Relaxed structures from a DFT study of the reaction O-H* + TaCl5 → O-TaCl4* + HCl (first ligand exchange) on hydroxylated monoclinic HfO2(001), with 7.6 bridging OH per nm²

They can include metastable forms and reference structures, such as a clean host or a free molecule. Learned potentials proposed many of the starting structures, and made any amorphous part.

A slab (Cl5H16Hf32O72Ta), relaxed in r2SCAN+rVV10 with the first 36 atoms held:
126
Lattice="10.179 0 0 0 10.3684 0 0 0 27.5" pbc="T T F"
H 3.292 1.962 6
H 8.381 1.962 6.001
H 3.289 7.146 6
H 8.379 7.145 6
O 3.831 1.323 6.473
O 8.92 1.323 6.473
O 3.829 6.508 6.472
O 8.919 6.507 6.472
H 0.565 0.193 6.641
H 5.654 0.192 6.641
H 0.564 5.377 6.64
H 5.653 5.374 6.643
O 4.339 3.886 6.775
O 9.429 3.885 6.775
O 4.34 9.069 6.774
O 9.429 9.069 6.774
O 1.188 0.791 7.1
O 6.277 0.791 7.099
O 1.187 5.975 7.099
O 6.276 5.973 7.1
Hf 2.993 4.966 7.691
Hf 8.083 4.966 7.691
Hf 2.994 10.15 7.691
Hf 8.083 10.15 7.691
Hf 5.069 2.405 7.925
Hf 10.159 2.406 7.924
Hf 5.069 7.59 7.924
Hf 10.158 7.59 7.924
O 1.733 3.438 8.218
O 6.823 3.437 8.218
O 1.733 8.621 8.218
O 6.823 8.621 8.218
O 3.591 1.225 9.029
O 8.681 1.225 9.029
O 3.591 6.409 9.028
O 8.681 6.409 9.028
O 4.035 3.884 9.307
O 9.122 3.885 9.308
O 4.036 9.069 9.316
O 9.119 9.07 9.328
O 0.813 1.643 9.837
O 5.914 1.63 9.822
O 0.818 6.83 9.826
O 5.913 6.819 9.819
Hf 2.463 2.772 10.198
Hf 7.552 2.77 10.199
Hf 2.459 7.961 10.204
Hf 7.546 7.957 10.21
Hf 4.695 5.406 10.646
Hf 9.788 5.405 10.646
Hf 4.71 0.216 10.655
Hf 9.795 0.217 10.668
O 1.295 4.26 10.935
O 6.369 4.237 10.954
O 1.303 9.448 10.95
O 6.393 9.438 10.97
O 3.141 1.327 11.595
O 8.217 1.334 11.623
O 3.132 6.518 11.593
O 8.22 6.517 11.595
O 3.615 3.846 11.865
O 8.702 3.85 11.862
O 3.631 9.033 11.891
O 8.71 9.039 11.927
O 0.367 0.904 12.536
O 5.483 0.928 12.511
O 0.368 6.098 12.507
O 5.469 6.118 12.49
Hf 2.051 4.95 12.808
Hf 7.14 4.959 12.804
Hf 2.066 10.128 12.844
Hf 7.15 10.136 12.857
Hf 4.263 2.38 13.249
Hf 9.364 2.401 13.259
Hf 4.293 7.58 13.271
Hf 9.398 7.574 13.286
O 0.831 3.528 13.608
O 0.889 8.667 13.605
O 5.976 8.691 13.635
O 5.904 3.556 13.666
O 2.707 1.291 14.162
O 2.733 6.462 14.156
O 7.807 6.453 14.165
O 7.777 1.28 14.252
O 3.15 3.942 14.422
O 8.23 3.945 14.412
O 3.194 9.133 14.481
O 8.296 9.121 14.569
O 5.003 1.707 15.171
O 10.057 1.762 15.192
O 5.067 6.813 15.185
O 10.128 6.876 15.216
Hf 1.652 2.766 15.536
Hf 6.698 2.777 15.489
Hf 1.714 7.9 15.525
Hf 6.763 7.894 15.516
Hf 3.749 5.358 15.789
Hf 8.849 5.378 15.784
Hf 3.728 0.257 15.874
Hf 8.91 0.263 15.856
O 0.443 9.49 16.241
O 5.456 9.338 16.282
O 0.465 4.389 16.352
O 5.567 4.355 16.375
O 2.211 1.232 16.646
O 2.369 6.396 16.69
O 7.604 6.556 16.74
H 1.038 10.112 16.719
O 7.235 1.141 16.809
H 1.104 5.013 16.765
O 8.006 3.74 16.912
O 2.942 3.774 16.95
H 6.16 4.84 16.973
O 2.895 8.982 16.973
H 5.226 9.025 17.182
O 7.934 9.189 17.253
H 3.435 3.182 17.53
H 8.524 3.21 17.535
H 8.432 8.514 17.737
H 2.777 8.902 17.923
Cl 4.724 1.248 18.201
Cl 9.597 1.218 18.205
Ta 7.098 0.306 18.578
Cl 5.607 8.895 19.227
Cl 7.079 2.054 20.064
Cl 8.453 9.474 20.127

A slab (Cl5H16Hf32O72Ta), relaxed in r2SCAN+rVV10 with the first 36 atoms held:
126
Lattice="10.179 0 0 0 10.3684 0 0 0 27.5" pbc="T T F"
H 3.292 1.962 6
H 8.381 1.962 6.001
H 3.289 7.146 6
H 8.379 7.145 6
O 3.831 1.323 6.473
O 8.92 1.323 6.473
O 3.829 6.508 6.472
O 8.919 6.507 6.472
H 0.565 0.193 6.641
H 5.654 0.192 6.641
H 0.564 5.377 6.64
H 5.653 5.374 6.643
O 4.339 3.886 6.775
O 9.429 3.885 6.775
O 4.34 9.069 6.774
O 9.429 9.069 6.774
O 1.188 0.791 7.1
O 6.277 0.791 7.099
O 1.187 5.975 7.099
O 6.276 5.973 7.1
Hf 2.993 4.966 7.691
Hf 8.083 4.966 7.691
Hf 2.994 10.15 7.691
Hf 8.083 10.15 7.691
Hf 5.069 2.405 7.925
Hf 10.159 2.406 7.924
Hf 5.069 7.59 7.924
Hf 10.158 7.59 7.924
O 1.733 3.438 8.218
O 6.823 3.437 8.218
O 1.733 8.621 8.218
O 6.823 8.621 8.218
O 3.591 1.225 9.029
O 8.681 1.225 9.029
O 3.591 6.409 9.028
O 8.681 6.409 9.028
O 4.034 3.885 9.306
O 9.124 3.886 9.306
O 4.038 9.072 9.311
O 9.123 9.07 9.323
O 0.812 1.642 9.838
O 5.903 1.651 9.837
O 0.818 6.829 9.824
O 5.902 6.835 9.842
Hf 2.463 2.769 10.197
Hf 7.556 2.77 10.2
Hf 2.46 7.96 10.198
Hf 7.548 7.962 10.21
Hf 4.695 5.398 10.649
Hf 9.789 5.405 10.645
Hf 4.712 0.214 10.654
Hf 9.792 0.216 10.668
O 1.296 4.259 10.933
O 6.382 4.251 10.941
O 1.302 9.448 10.946
O 6.418 9.474 10.937
O 3.14 1.325 11.597
O 8.212 1.332 11.629
O 3.131 6.52 11.59
O 8.215 6.514 11.6
O 3.613 3.837 11.862
O 8.708 3.845 11.859
O 3.634 9.029 11.871
O 8.72 9.034 11.915
O 0.364 0.906 12.536
O 5.461 0.886 12.546
O 0.37 6.101 12.503
O 5.432 6.054 12.527
Hf 2.052 4.947 12.805
Hf 7.145 4.958 12.801
Hf 2.065 10.128 12.832
Hf 7.155 10.125 12.852
Hf 4.296 7.588 13.248
Hf 4.26 2.377 13.255
Hf 9.363 2.401 13.263
Hf 9.395 7.573 13.284
O 6.056 8.569 13.51
O 0.826 3.537 13.614
O 5.93 3.518 13.639
O 0.88 8.673 13.606
O 2.696 1.288 14.165
O 2.737 6.456 14.154
O 7.807 6.45 14.175
O 7.777 1.275 14.265
O 3.156 3.945 14.416
O 8.235 3.951 14.409
O 3.193 9.136 14.439
O 8.314 9.126 14.559
O 4.967 1.769 15.208
O 10.062 1.767 15.2
O 5.028 6.907 15.232
O 10.139 6.861 15.21
Hf 1.659 2.779 15.544
Hf 6.697 2.78 15.479
Hf 1.729 7.891 15.509
Hf 6.763 7.888 15.495
Hf 3.758 5.37 15.779
Hf 8.86 5.371 15.788
Hf 3.693 0.258 15.865
Hf 8.945 0.253 15.859
O 5.586 9.569 15.97
H 6.162 10.336 16.171
O 5.603 4.413 16.325
O 0.468 9.465 16.255
O 0.473 4.389 16.383
O 2.212 1.272 16.663
O 2.398 6.417 16.699
O 7.607 6.541 16.739
O 7.214 1.078 16.801
H 1.111 5.004 16.806
O 8.017 3.704 16.898
H 6.201 4.942 16.882
O 2.923 8.99 16.949
H 1.02 9.999 16.861
O 2.968 3.801 16.951
O 7.924 9.151 17.218
H 3.452 3.199 17.528
H 8.508 3.189 17.554
H 8.378 8.428 17.676
H 3.308 8.567 17.722
Cl 9.566 1.148 18.226
Cl 4.73 1.196 18.209
Ta 7.07 0.205 18.605
Cl 5.59 8.783 19.065
Cl 7.058 1.93 20.117
Cl 8.406 9.355 20.127

A slab (Cl5H16Hf32O72Ta), relaxed in r2SCAN+rVV10 with the first 36 atoms held:
126
Lattice="10.179 0 0 0 10.3684 0 0 0 27.5" pbc="T T F"
H 3.292 1.962 6
H 8.381 1.962 6.001
H 3.289 7.146 6
H 8.379 7.145 6
O 3.831 1.323 6.473
O 8.92 1.323 6.473
O 3.829 6.508 6.472
O 8.919 6.507 6.472
H 0.565 0.193 6.641
H 5.654 0.192 6.641
H 0.564 5.377 6.64
H 5.653 5.374 6.643
O 4.339 3.886 6.775
O 9.429 3.885 6.775
O 4.34 9.069 6.774
O 9.429 9.069 6.774
O 1.188 0.791 7.1
O 6.277 0.791 7.099
O 1.187 5.975 7.099
O 6.276 5.973 7.1
Hf 2.993 4.966 7.691
Hf 8.083 4.966 7.691
Hf 2.994 10.15 7.691
Hf 8.083 10.15 7.691
Hf 5.069 2.405 7.925
Hf 10.159 2.406 7.924
Hf 5.069 7.59 7.924
Hf 10.158 7.59 7.924
O 1.733 3.438 8.218
O 6.823 3.437 8.218
O 1.733 8.621 8.218
O 6.823 8.621 8.218
O 3.591 1.225 9.029
O 8.681 1.225 9.029
O 3.591 6.409 9.028
O 8.681 6.409 9.028
O 4.035 3.884 9.305
O 9.123 3.885 9.302
O 4.038 9.071 9.314
O 9.123 9.075 9.315
O 5.91 1.635 9.834
O 0.805 1.654 9.848
O 0.811 6.838 9.839
O 5.907 6.824 9.823
Hf 2.465 2.771 10.197
Hf 7.558 2.765 10.2
Hf 2.461 7.963 10.205
Hf 7.548 7.959 10.2
Hf 4.692 5.404 10.644
Hf 9.791 5.395 10.643
Hf 4.708 0.213 10.66
Hf 9.794 0.214 10.669
O 6.377 4.246 10.936
O 1.306 4.267 10.928
O 1.313 9.468 10.931
O 6.39 9.442 10.964
O 3.133 1.327 11.602
O 8.206 1.324 11.644
O 3.124 6.51 11.596
O 8.22 6.508 11.577
O 8.709 3.824 11.848
O 3.619 3.836 11.866
O 3.63 9.026 11.882
O 8.711 9.027 11.875
O 5.459 0.911 12.541
O 0.343 6.059 12.531
O 5.462 6.102 12.494
O 0.348 0.875 12.561
Hf 2.047 4.942 12.81
Hf 7.153 4.963 12.772
Hf 2.073 10.135 12.834
Hf 7.15 10.136 12.847
Hf 4.253 2.384 13.264
Hf 9.357 2.383 13.293
Hf 4.287 7.571 13.27
Hf 9.41 7.602 13.253
O 0.935 8.625 13.55
O 0.839 3.482 13.595
O 5.915 3.54 13.638
O 5.977 8.67 13.616
O 7.828 6.476 14.127
O 2.706 1.282 14.179
O 2.71 6.46 14.16
O 7.735 1.284 14.313
O 3.145 3.942 14.414
O 8.243 3.962 14.363
O 8.314 9.179 14.443
O 3.207 9.147 14.469
O 5.037 6.842 15.188
O 10.095 6.965 15.239
O 4.979 1.747 15.251
O 10.016 1.784 15.275
Hf 1.642 2.758 15.538
Hf 6.689 2.819 15.466
Hf 1.701 7.935 15.518
Hf 6.795 7.874 15.473
Hf 8.873 5.387 15.718
Hf 3.743 5.367 15.78
Hf 3.731 0.227 15.879
Hf 8.844 0.215 15.894
O 0.503 9.632 16.114
O 5.578 4.411 16.344
O 0.532 4.459 16.278
O 5.506 9.393 16.258
H 1.105 10.295 16.547
H 6.229 5.098 16.647
O 2.224 1.228 16.665
H 1.153 5.087 16.709
O 7.456 6.356 16.67
O 2.413 6.462 16.708
O 8.133 3.704 16.76
O 2.95 3.776 16.943
O 8.074 8.899 16.865
O 7.212 1.265 16.993
O 2.837 9.022 17.02
H 5.789 9.51 17.179
H 3.431 3.2 17.547
H 3.303 8.393 17.576
H 7.956 3.744 17.709
H 8.205 8.546 17.748
Cl 9.419 0.8 18.526
Cl 4.587 1.224 18.484
Ta 7.004 1.139 18.899
Cl 6.692 3.419 19.34
Cl 6.443 9.238 19.277
Cl 7.678 1.075 21.139

A slab (Cl5H16Hf32O72Ta), relaxed in r2SCAN+rVV10 with the first 36 atoms held:
126
Lattice="10.179 0 0 0 10.3684 0 0 0 27.5" pbc="T T F"
H 3.292 1.962 6
H 8.381 1.962 6.001
H 3.289 7.146 6
H 8.379 7.145 6
O 3.831 1.323 6.473
O 8.92 1.324 6.473
O 3.829 6.508 6.472
O 8.919 6.507 6.472
H 0.565 0.193 6.641
H 5.654 0.192 6.641
H 0.564 5.377 6.64
H 5.653 5.374 6.643
O 4.339 3.886 6.775
O 9.429 3.885 6.775
O 4.34 9.07 6.774
O 9.429 9.07 6.774
O 1.188 0.791 7.1
O 6.277 0.791 7.099
O 1.187 5.975 7.099
O 6.276 5.973 7.1
Hf 2.993 4.966 7.691
Hf 8.083 4.966 7.691
Hf 2.994 10.15 7.691
Hf 8.083 10.15 7.691
Hf 5.069 2.406 7.925
Hf 10.158 2.406 7.924
Hf 5.069 7.59 7.924
Hf 10.158 7.59 7.924
O 1.733 3.438 8.218
O 6.823 3.437 8.218
O 1.733 8.621 8.218
O 6.823 8.621 8.218
O 3.591 1.225 9.029
O 8.681 1.225 9.029
O 3.592 6.409 9.028
O 8.681 6.409 9.028
O 4.034 3.885 9.306
O 9.124 3.886 9.306
O 4.038 9.072 9.311
O 9.123 9.07 9.323
O 0.812 1.642 9.837
O 5.903 1.65 9.836
O 0.818 6.828 9.824
O 5.903 6.835 9.841
Hf 2.463 2.769 10.197
Hf 7.556 2.77 10.2
Hf 2.46 7.96 10.198
Hf 7.548 7.962 10.211
Hf 4.695 5.398 10.649
Hf 9.789 5.405 10.645
Hf 4.713 0.214 10.654
Hf 9.793 0.217 10.667
O 1.295 4.259 10.934
O 6.382 4.251 10.942
O 1.302 9.447 10.947
O 6.417 9.474 10.937
O 3.14 1.325 11.597
O 8.212 1.332 11.628
O 3.131 6.52 11.59
O 8.216 6.514 11.599
O 3.613 3.837 11.862
O 8.708 3.845 11.859
O 3.635 9.03 11.872
O 8.72 9.035 11.916
O 0.365 0.907 12.536
O 5.462 0.887 12.545
O 0.371 6.102 12.502
O 5.433 6.055 12.526
Hf 2.052 4.948 12.806
Hf 7.145 4.958 12.801
Hf 2.065 10.128 12.833
Hf 7.156 10.126 12.852
Hf 4.297 7.588 13.249
Hf 4.26 2.377 13.255
Hf 9.364 2.402 13.264
Hf 9.396 7.573 13.284
O 6.056 8.57 13.511
O 0.825 3.538 13.614
O 5.929 3.519 13.64
O 0.879 8.674 13.608
O 2.696 1.288 14.165
O 2.738 6.456 14.154
O 7.807 6.451 14.175
O 7.777 1.276 14.264
O 3.156 3.945 14.417
O 8.235 3.95 14.41
O 3.193 9.136 14.44
O 8.314 9.126 14.56
O 4.968 1.768 15.207
O 10.063 1.766 15.199
O 5.029 6.907 15.232
O 10.141 6.858 15.208
Hf 1.659 2.78 15.544
Hf 6.697 2.78 15.479
Hf 1.73 7.891 15.51
Hf 6.764 7.889 15.496
Hf 3.758 5.371 15.78
Hf 8.86 5.371 15.788
Hf 3.693 0.258 15.866
Hf 8.945 0.253 15.859
O 5.586 9.568 15.973
H 6.161 10.336 16.172
O 5.603 4.412 16.326
O 0.465 9.46 16.258
O 0.472 4.388 16.384
O 2.215 1.275 16.664
O 2.399 6.418 16.699
O 7.609 6.544 16.739
O 7.214 1.079 16.801
H 1.109 5.002 16.811
O 8.016 3.705 16.899
H 6.199 4.933 16.892
H 1.014 9.985 16.876
O 2.968 3.803 16.951
O 2.921 8.991 16.95
O 7.924 9.153 17.22
H 3.45 3.199 17.527
H 8.508 3.189 17.553
H 8.378 8.429 17.678
H 3.307 8.567 17.722
Cl 9.569 1.15 18.225
Cl 4.731 1.197 18.209
Ta 7.07 0.207 18.606
Cl 5.59 8.786 19.068
Cl 7.06 1.937 20.114
Cl 8.407 9.36 20.129

A slab (Cl4H15Hf32O72Ta), relaxed in r2SCAN+rVV10 with the first 36 atoms held:
124
Lattice="10.179 0 0 0 10.3684 0 0 0 27.5" pbc="T T F"
H 3.292 1.962 6
H 8.381 1.962 6.001
H 3.289 7.146 6
H 8.379 7.145 6
O 3.831 1.323 6.473
O 8.92 1.323 6.473
O 3.829 6.508 6.472
O 8.919 6.507 6.472
H 0.565 0.193 6.641
H 5.654 0.192 6.641
H 0.564 5.377 6.64
H 5.653 5.374 6.643
O 4.339 3.886 6.775
O 9.429 3.885 6.775
O 4.34 9.069 6.774
O 9.429 9.069 6.774
O 1.188 0.791 7.1
O 6.277 0.791 7.099
O 1.187 5.975 7.099
O 6.276 5.973 7.1
Hf 2.993 4.966 7.691
Hf 8.083 4.966 7.691
Hf 2.994 10.15 7.691
Hf 8.083 10.15 7.691
Hf 5.069 2.405 7.925
Hf 10.159 2.406 7.924
Hf 5.069 7.59 7.924
Hf 10.158 7.59 7.924
O 1.733 3.438 8.218
O 6.823 3.437 8.218
O 1.733 8.621 8.218
O 6.823 8.621 8.218
O 3.591 1.225 9.029
O 8.681 1.225 9.029
O 3.591 6.409 9.028
O 8.681 6.409 9.028
O 4.031 3.887 9.317
O 9.127 3.886 9.311
O 4.034 9.069 9.311
O 9.125 9.073 9.307
O 5.905 1.644 9.831
O 0.812 1.652 9.836
O 0.816 6.83 9.838
O 5.902 6.828 9.834
Hf 2.46 2.776 10.206
Hf 7.554 2.771 10.202
Hf 2.462 7.96 10.207
Hf 7.552 7.954 10.193
Hf 4.701 0.217 10.652
Hf 9.788 0.22 10.651
Hf 4.698 5.402 10.657
Hf 9.798 5.395 10.656
O 6.391 4.265 10.933
O 6.386 9.442 10.935
O 1.309 9.463 10.929
O 1.306 4.259 10.962
O 3.124 1.33 11.603
O 8.224 1.329 11.593
O 3.125 6.515 11.618
O 8.223 6.51 11.594
O 3.62 3.842 11.897
O 8.72 3.84 11.874
O 3.622 9.029 11.88
O 8.707 9.021 11.86
O 0.366 0.903 12.534
O 5.447 0.899 12.521
O 0.363 6.073 12.535
O 5.453 6.084 12.526
Hf 7.138 4.929 12.817
Hf 2.07 4.955 12.848
Hf 7.142 10.13 12.807
Hf 2.066 10.153 12.807
Hf 9.339 7.56 13.24
Hf 4.283 2.388 13.282
Hf 9.397 2.411 13.277
Hf 4.3 7.576 13.278
O 0.869 8.659 13.548
O 0.898 3.508 13.644
O 5.965 3.461 13.581
O 5.94 8.708 13.62
O 2.703 1.285 14.19
O 7.814 1.27 14.153
O 2.7 6.467 14.237
O 7.782 6.45 14.159
O 8.265 3.934 14.425
O 8.259 9.116 14.423
O 3.225 3.964 14.503
O 3.164 9.148 14.455
O 4.999 6.946 15.203
O 10.088 6.924 15.213
O 4.995 1.701 15.251
O 10.081 1.798 15.266
Hf 1.605 7.994 15.418
Hf 6.774 2.724 15.51
Hf 1.69 2.763 15.571
Hf 6.769 7.949 15.559
Hf 3.737 0.202 15.829
Hf 8.826 0.23 15.766
Hf 8.82 5.389 15.789
Hf 3.798 5.424 15.865
O 0.522 9.668 16.14
O 5.609 4.379 16.164
O 0.438 4.372 16.366
O 5.538 9.551 16.372
H 1.128 10.309 16.591
O 2.338 1.232 16.727
O 7.493 1.303 16.71
O 7.547 6.524 16.705
H 6.141 4.84 16.835
H 1.034 4.973 16.849
O 2.249 6.512 16.798
H 6.152 10.102 16.896
O 2.925 3.865 16.986
O 7.948 3.855 16.978
O 2.861 8.885 17.046
O 8.024 9.065 16.971
H 8.434 3.249 17.541
H 8.515 8.465 17.541
H 2.755 3.91 17.937
Cl 4.82 6.484 18.175
Ta 2.648 7.612 18.444
Cl 0.455 8.273 18.897
Cl 2.083 5.615 19.67
Cl 3.677 8.873 20.07

A slab (Cl4H15Hf32O72Ta), relaxed in r2SCAN+rVV10 with the first 36 atoms held:
124
Lattice="10.179 0 0 0 10.3684 0 0 0 27.5" pbc="T T F"
H 3.292 1.962 6
H 8.381 1.962 6.001
H 3.289 7.146 6
H 8.379 7.145 6
O 3.831 1.323 6.473
O 8.92 1.323 6.473
O 3.829 6.508 6.472
O 8.919 6.507 6.472
H 0.565 0.193 6.641
H 5.654 0.192 6.641
H 0.564 5.377 6.64
H 5.653 5.374 6.643
O 4.339 3.886 6.775
O 9.429 3.885 6.775
O 4.34 9.069 6.774
O 9.429 9.069 6.774
O 1.188 0.791 7.1
O 6.277 0.791 7.099
O 1.187 5.975 7.099
O 6.276 5.973 7.1
Hf 2.993 4.966 7.691
Hf 8.083 4.966 7.691
Hf 2.994 10.15 7.691
Hf 8.083 10.15 7.691
Hf 5.069 2.405 7.925
Hf 10.159 2.406 7.924
Hf 5.069 7.59 7.924
Hf 10.158 7.59 7.924
O 1.733 3.438 8.218
O 6.823 3.437 8.218
O 1.733 8.621 8.218
O 6.823 8.621 8.218
O 3.591 1.225 9.029
O 8.681 1.225 9.029
O 3.591 6.409 9.028
O 8.681 6.409 9.028
O 4.037 3.886 9.31
O 9.121 3.887 9.317
O 4.036 9.073 9.307
O 9.123 9.069 9.311
O 0.815 1.644 9.832
O 5.901 1.652 9.836
O 0.812 6.828 9.834
O 5.906 6.83 9.839
Hf 2.464 2.771 10.202
Hf 7.549 2.776 10.206
Hf 2.463 7.955 10.193
Hf 7.552 7.96 10.207
Hf 4.698 0.22 10.651
Hf 9.79 0.217 10.652
Hf 4.709 5.395 10.656
Hf 9.788 5.402 10.657
O 1.302 4.266 10.933
O 1.297 9.442 10.935
O 6.398 9.463 10.928
O 6.395 4.259 10.962
O 3.134 1.33 11.593
O 8.214 1.33 11.603
O 3.133 6.51 11.594
O 8.215 6.515 11.618
O 3.631 3.841 11.873
O 8.71 3.842 11.898
O 3.618 9.022 11.86
O 8.711 9.029 11.88
O 0.357 0.898 12.521
O 5.455 0.903 12.533
O 0.363 6.084 12.526
O 5.452 6.073 12.535
Hf 2.049 4.93 12.817
Hf 7.16 4.955 12.848
Hf 2.052 10.13 12.807
Hf 7.156 10.153 12.806
Hf 4.25 7.56 13.24
Hf 4.307 2.411 13.277
Hf 9.372 2.388 13.282
Hf 9.389 7.576 13.278
O 5.958 8.66 13.547
O 0.877 3.46 13.58
O 5.986 3.509 13.645
O 0.851 8.708 13.619
O 2.724 1.271 14.153
O 7.792 1.285 14.19
O 2.692 6.451 14.158
O 7.79 6.467 14.238
O 3.175 3.935 14.425
O 3.169 9.116 14.423
O 8.314 3.964 14.503
O 8.254 9.148 14.454
O 4.999 6.924 15.212
O 10.087 6.948 15.204
O 10.084 1.702 15.251
O 4.991 1.798 15.266
Hf 6.695 7.995 15.417
Hf 1.684 2.724 15.51
Hf 6.78 2.763 15.571
Hf 1.68 7.949 15.559
Hf 3.736 0.23 15.766
Hf 8.826 0.202 15.829
Hf 3.73 5.388 15.789
Hf 8.887 5.426 15.866
O 5.612 9.667 16.14
O 0.519 4.38 16.161
O 5.527 4.371 16.368
O 0.45 9.552 16.371
H 6.216 10.308 16.592
O 7.428 1.233 16.727
O 2.403 1.303 16.709
O 2.458 6.524 16.705
H 1.05 4.842 16.833
O 7.338 6.515 16.799
H 6.123 4.969 16.853
H 1.063 10.105 16.893
O 2.857 3.855 16.977
O 8.014 3.866 16.986
O 7.952 8.886 17.043
O 2.936 9.064 16.971
H 3.343 3.25 17.542
H 3.424 8.465 17.544
H 7.848 3.905 17.937
Cl 9.907 6.475 18.176
Ta 7.739 7.615 18.444
Cl 5.556 8.299 18.909
Cl 7.162 5.623 19.668
Cl 8.784 8.87 20.065

A slab (Cl4H15Hf32O72Ta), relaxed in r2SCAN+rVV10 with the first 36 atoms held:
124
Lattice="10.179 0 0 0 10.3684 0 0 0 27.5" pbc="T T F"
H 3.292 1.962 6
H 8.381 1.962 6.001
H 3.289 7.146 6
H 8.379 7.145 6
O 3.831 1.323 6.473
O 8.92 1.323 6.473
O 3.829 6.508 6.472
O 8.919 6.507 6.472
H 0.565 0.193 6.641
H 5.654 0.192 6.641
H 0.564 5.377 6.64
H 5.653 5.374 6.643
O 4.339 3.886 6.775
O 9.429 3.885 6.775
O 4.34 9.069 6.774
O 9.429 9.069 6.774
O 1.188 0.791 7.1
O 6.277 0.791 7.099
O 1.187 5.975 7.099
O 6.276 5.973 7.1
Hf 2.993 4.966 7.691
Hf 8.083 4.966 7.691
Hf 2.994 10.15 7.691
Hf 8.083 10.15 7.691
Hf 5.069 2.405 7.925
Hf 10.159 2.406 7.924
Hf 5.069 7.59 7.924
Hf 10.158 7.59 7.924
O 1.733 3.438 8.218
O 6.823 3.437 8.218
O 1.733 8.621 8.218
O 6.823 8.621 8.218
O 3.591 1.225 9.029
O 8.681 1.225 9.029
O 3.591 6.409 9.028
O 8.681 6.409 9.028
O 4.032 3.887 9.315
O 9.127 3.885 9.308
O 4.034 9.07 9.313
O 9.127 9.074 9.305
O 5.901 1.647 9.839
O 0.811 1.654 9.838
O 0.814 6.834 9.838
O 5.901 6.831 9.837
Hf 2.461 2.776 10.206
Hf 7.554 2.77 10.199
Hf 2.461 7.964 10.206
Hf 7.554 7.956 10.194
Hf 9.788 0.219 10.65
Hf 4.701 0.215 10.659
Hf 4.7 5.4 10.652
Hf 9.799 5.393 10.652
O 6.393 4.267 10.928
O 6.389 9.448 10.931
O 1.316 9.475 10.925
O 1.309 4.26 10.953
O 3.121 1.332 11.619
O 8.225 1.33 11.591
O 3.127 6.514 11.608
O 8.221 6.507 11.593
O 3.624 3.837 11.893
O 8.717 3.839 11.868
O 3.619 9.028 11.885
O 8.711 9.02 11.855
O 0.367 0.905 12.539
O 5.436 0.884 12.541
O 0.366 6.067 12.521
O 5.443 6.069 12.531
Hf 7.129 4.919 12.817
Hf 2.086 4.977 12.836
Hf 7.145 10.126 12.812
Hf 2.065 10.157 12.811
Hf 9.344 7.548 13.231
Hf 4.276 2.388 13.291
Hf 9.382 2.408 13.27
Hf 4.295 7.571 13.279
O 0.89 8.64 13.515
O 5.969 3.429 13.571
O 0.889 3.53 13.645
O 5.95 8.694 13.609
O 7.833 1.259 14.149
O 2.689 1.286 14.24
O 7.774 6.444 14.152
O 2.723 6.455 14.224
O 8.259 3.926 14.418
O 8.27 9.104 14.412
O 3.221 3.969 14.485
O 3.183 9.154 14.464
O 10.082 6.902 15.187
O 5.006 6.961 15.21
O 4.973 1.695 15.287
O 10.087 1.83 15.263
Hf 1.527 8.086 15.45
Hf 6.792 2.688 15.517
Hf 1.654 2.832 15.513
Hf 6.787 7.945 15.549
Hf 3.763 0.155 15.828
Hf 8.906 0.175 15.768
Hf 8.808 5.386 15.777
Hf 3.795 5.453 15.851
O 5.606 4.372 16.128
O 0.525 9.654 16.092
O 5.569 9.586 16.328
O 0.444 4.404 16.361
O 7.506 1.258 16.694
O 7.54 6.509 16.703
H 1.548 0.522 16.848
O 2.256 1.219 16.818
H 6.135 4.84 16.796
H 1.035 5.026 16.825
O 2.257 6.561 16.792
H 6.208 10.203 16.754
O 2.919 3.837 16.946
O 7.955 3.83 16.964
O 8.031 9.04 16.967
O 2.928 8.937 17.087
H 8.43 3.235 17.549
H 8.513 8.435 17.538
H 2.732 3.896 17.893
Cl 4.819 6.447 18.168
Ta 2.67 7.628 18.447
Cl 0.499 8.342 18.906
Cl 2.055 5.618 19.636
Cl 3.728 8.811 20.115
